Computed properties of In2AlTe3 (C2/m)

In2AlTe3 was built from Ga2AlTe3 (C2/m; itself a constructed crystal) by replacing Ga by In.

Structure relaxed by HSE06+D3 in the program VASP. Also run on that structure: r2SCAN+D4 (VASP). Relaxed separately: r2SCAN+D3(BJ) (VASP) and the machine-learned potential SevenNet-l3i5+D3(BJ).

Computing times, on virtual CPUs of a shared AMD EPYC server
Method | k-points | One run
HSE06+D3 (VASP) | 3×3×2 | 9.3 min on 16 CPUs
r2SCAN+D3(BJ) (VASP) | 6×6×3 | 3.3 min on 8 CPUs
r2SCAN+D4 (VASP) | 6×6×3 | 6.7 min on 4 CPUs
SevenNet-l3i5+D3(BJ) | n/a | under 1 s on 1 CPU
One run is the wall time to compute the 12-atom cell from scratch, at fixed geometry with those k-points, plus any analysis of its bands, orbitals and charges, which differs between methods. Semilocal runs correct the energies, forces and stresses of HSE06+D3 (VASP) for a coarse k-mesh, and a single run's time leaves them out.

Spin-orbit coupling is left out of the properties listed below, though the crystal holds Te. HSE06+D3 (VASP): In tests on layered crystals, this functional mostly had a layer's own lattice within 1%, but put the layers 2 to 3% too far apart. The HSE06+D3 k-mesh is coarse, which can put its gap about 0.1 eV off.

The crystal is monoclinic (C2/m). Its primitive cell in POSCAR format:
In2AlTe3
1.0
0 -4.2342 0
-9.1122 2.1171 -0.5497
3.1957 0 -10.5273
Al In Te
2 4 6
Direct
0.749 0.498 0.2895
0.251 0.502 0.7105
0.9339 0.8677 0.9059
0.0661 0.1323 0.0941
0.646 0.2921 0.4247
0.354 0.7079 0.5753
0.9583 0.9165 0.6603
0.0417 0.0835 0.3397
0.659 0.3179 0.6881
0.341 0.6821 0.3119
0.6646 0.3292 0.0601
0.3354 0.6708 0.9399

Property | Method and value
Band gap (eV) | HSE06+D3 gives 1.83, r2SCAN+D3(BJ) gives 1.47, r2SCAN+D4 gives 1.50
Formation energy (eV/atom) | r2SCAN+D3(BJ) gives −0.445, SevenNet-l3i5+D3(BJ) gives −0.276
Volume per atom (Å³) | HSE06+D3 gives 34.47, r2SCAN+D3(BJ) gives 34.27, SevenNet-l3i5+D3(BJ) gives 32.91
Bulk modulus (GPa) | SevenNet-l3i5+D3(BJ) gives 22
Harmonic-mean electron mass (m_e) | r2SCAN+D3(BJ) gives 0.261
Harmonic-mean hole mass (m_e) | r2SCAN+D3(BJ) gives 0.56

Rev-vdW-DF2 in the program VASP disagrees on the band gap, giving 0.99 eV.

At 0 K, SevenNet-l3i5+D3(BJ) finds no imaginary vibration in a supercell of 48 atoms.